Relaxed structures: Tl(0001) on B2O3(01−11) (trigonal boria structure)

The metal film is strained to fit the substrate, and the learned potential PET-MAD placed it. DFT then relaxed the substrate's upper half and the film's two nearest planes, with the rest of the film rigid.

The strained film alone (32 Tl atoms), relaxed in r2SCAN+rVV10:
32
Lattice="-8.6477 0 0 -2.1619 -9.0341 0 0 0 31.7657" pbc="T T F"
Tl -2.251 -4.714 17.289
Tl -8.156 -2.349 17.527
Tl -2.528 -1.356 17.454
Tl -1.976 -8.056 17.585
Tl -4.979 -6.976 17.836
Tl -5.199 -3.528 17.926
Tl -5.458 -0.1 17.909
Tl -7.932 -5.698 17.994
Tl -1.293 -3.39 20.269
Tl -3.717 -8.99 20.472
Tl -9.714 -6.76 20.556
Tl -3.928 -5.492 20.599
Tl -7.237 -1.08 20.591
Tl -6.666 -7.724 20.735
Tl -4.168 -2.065 20.664
Tl -6.932 -4.348 20.758
Tl -10.518 -8.222 23.383
Tl -4.843 -7.093 23.383
Tl -7.816 -5.963 23.383
Tl -2.141 -4.834 23.383
Tl -5.114 -3.705 23.383
Tl -8.086 -2.575 23.383
Tl -2.411 -1.446 23.383
Tl -5.384 -0.317 23.383
Tl -3.762 -8.598 26.142
Tl -6.735 -7.469 26.142
Tl -9.708 -6.34 26.142
Tl -4.033 -5.21 26.142
Tl -7.005 -4.081 26.142
Tl -1.33 -2.952 26.142
Tl -4.303 -1.823 26.142
Tl -7.275 -0.693 26.142

The substrate's slab alone (36 B and 54 O atoms), relaxed in r2SCAN+rVV10:
90
Lattice="-8.6477 0 0 -2.1619 -9.0341 0 0 0 31.7657" pbc="T T F"
O -9.038 -7.38 5.5
O -4.714 -7.38 5.5
O -6.943 -0.705 5.776
O -2.619 -0.705 5.776
B -8.457 -8.528 5.929
B -4.133 -8.528 5.929
O -6.168 -5.652 6.043
O -1.844 -5.652 6.043
B -6.655 -4.462 6.436
B -2.331 -4.462 6.436
O -8.02 -4.31 6.381
O -3.696 -4.31 6.381
B -9.598 -6.573 6.46
B -5.274 -6.573 6.46
O -7.348 -8.466 6.755
O -3.024 -8.466 6.755
O -5.856 -3.382 6.752
O -1.533 -3.382 6.752
B -8.807 -3.27 6.763
B -4.484 -3.27 6.763
B -7.208 -1.299 6.985
B -2.884 -1.299 6.985
O -8.306 -2.08 7.182
O -3.982 -2.08 7.182
O -9.291 -6.821 7.79
O -4.968 -6.821 7.79
B -7.656 -8.99 7.981
B -3.332 -8.99 7.981
O -6.537 -0.85 8.108
O -2.213 -0.85 8.108
O -6.629 -5.603 8.932
O -2.305 -5.603 8.932
B -9.881 -6.456 8.971
B -5.557 -6.456 8.971
O -6.951 -8.581 9.068
O -2.628 -8.581 9.068
O -8.321 -4.143 9.532
O -3.997 -4.143 9.532
B -7.285 -4.939 9.93
B -2.962 -4.939 9.93
O -5.85 -2.801 9.938
O -1.526 -2.801 9.938
B -8.811 -2.956 9.995
B -4.488 -2.956 9.995
O -9.301 -6.872 10.153
O -4.977 -6.872 10.153
O -8.013 -1.882 10.309
O -3.689 -1.882 10.309
B -6.648 -1.734 10.263
B -2.324 -1.734 10.263
B -7.253 -8.832 10.393
B -2.929 -8.832 10.393
O -6.144 -0.573 10.788
O -1.82 -0.573 10.788
O -6.949 -5.159 11.239
O -2.625 -5.159 11.239
B -9.863 -7.294 11.34
B -5.539 -7.294 11.34
O -6.594 -8.169 11.387
O -2.27 -8.169 11.387
O -8.679 -3.826 12.191
O -4.355 -3.826 12.191
B -7.646 -4.733 12.324
B -3.322 -4.733 12.324
O -9.28 -6.913 12.519
O -4.956 -6.913 12.519
O -6.136 -2.607 13.112
O -1.812 -2.607 13.112
B -9.357 -3.383 13.313
B -5.034 -3.383 13.313
O -7.344 -5.257 13.55
O -3.021 -5.257 13.55
B -6.638 -1.42 13.538
B -2.314 -1.42 13.538
O -8.011 -1.307 13.546
O -3.687 -1.307 13.546
B -9.591 -7.154 13.849
B -5.267 -7.154 13.849
O -5.85 -0.384 13.934
O -1.526 -0.384 13.934
B -4.486 -0.228 13.871
B -0.162 -0.228 13.871
O -10.485 -8.074 14.269
O -6.161 -8.074 14.269
B -8.454 -5.193 14.374
B -4.13 -5.193 14.374
O -9.101 -3.98 14.522
O -4.778 -3.98 14.522
O -9.037 -6.339 14.806
O -4.713 -6.339 14.806

The strained film alone (32 Tl atoms), relaxed in r2SCAN+rVV10:
32
Lattice="-8.6477 0 0 -2.1619 -9.0341 0 0 0 31.7657" pbc="T T F"
Tl -10.508 -8.175 16.772
Tl -4.833 -7.046 16.772
Tl -7.805 -5.917 16.772
Tl -2.13 -4.787 16.772
Tl -5.103 -3.658 16.772
Tl -8.076 -2.529 16.772
Tl -2.401 -1.4 16.772
Tl -5.373 -0.27 16.772
Tl -3.777 -8.961 19.674
Tl -6.749 -7.832 19.674
Tl -9.722 -6.703 19.674
Tl -4.047 -5.573 19.674
Tl -7.02 -4.444 19.674
Tl -1.345 -3.315 19.674
Tl -4.317 -2.186 19.674
Tl -7.29 -1.056 19.674
Tl -10.512 -8.275 22.478
Tl -4.837 -7.146 22.478
Tl -7.81 -6.016 22.478
Tl -2.135 -4.887 22.478
Tl -5.108 -3.758 22.478
Tl -8.08 -2.628 22.478
Tl -2.405 -1.499 22.478
Tl -5.378 -0.37 22.478
Tl -3.756 -8.651 25.237
Tl -6.729 -7.522 25.237
Tl -9.702 -6.393 25.237
Tl -4.027 -5.263 25.237
Tl -6.999 -4.134 25.237
Tl -1.324 -3.005 25.237
Tl -4.297 -1.876 25.237
Tl -7.27 -0.746 25.237
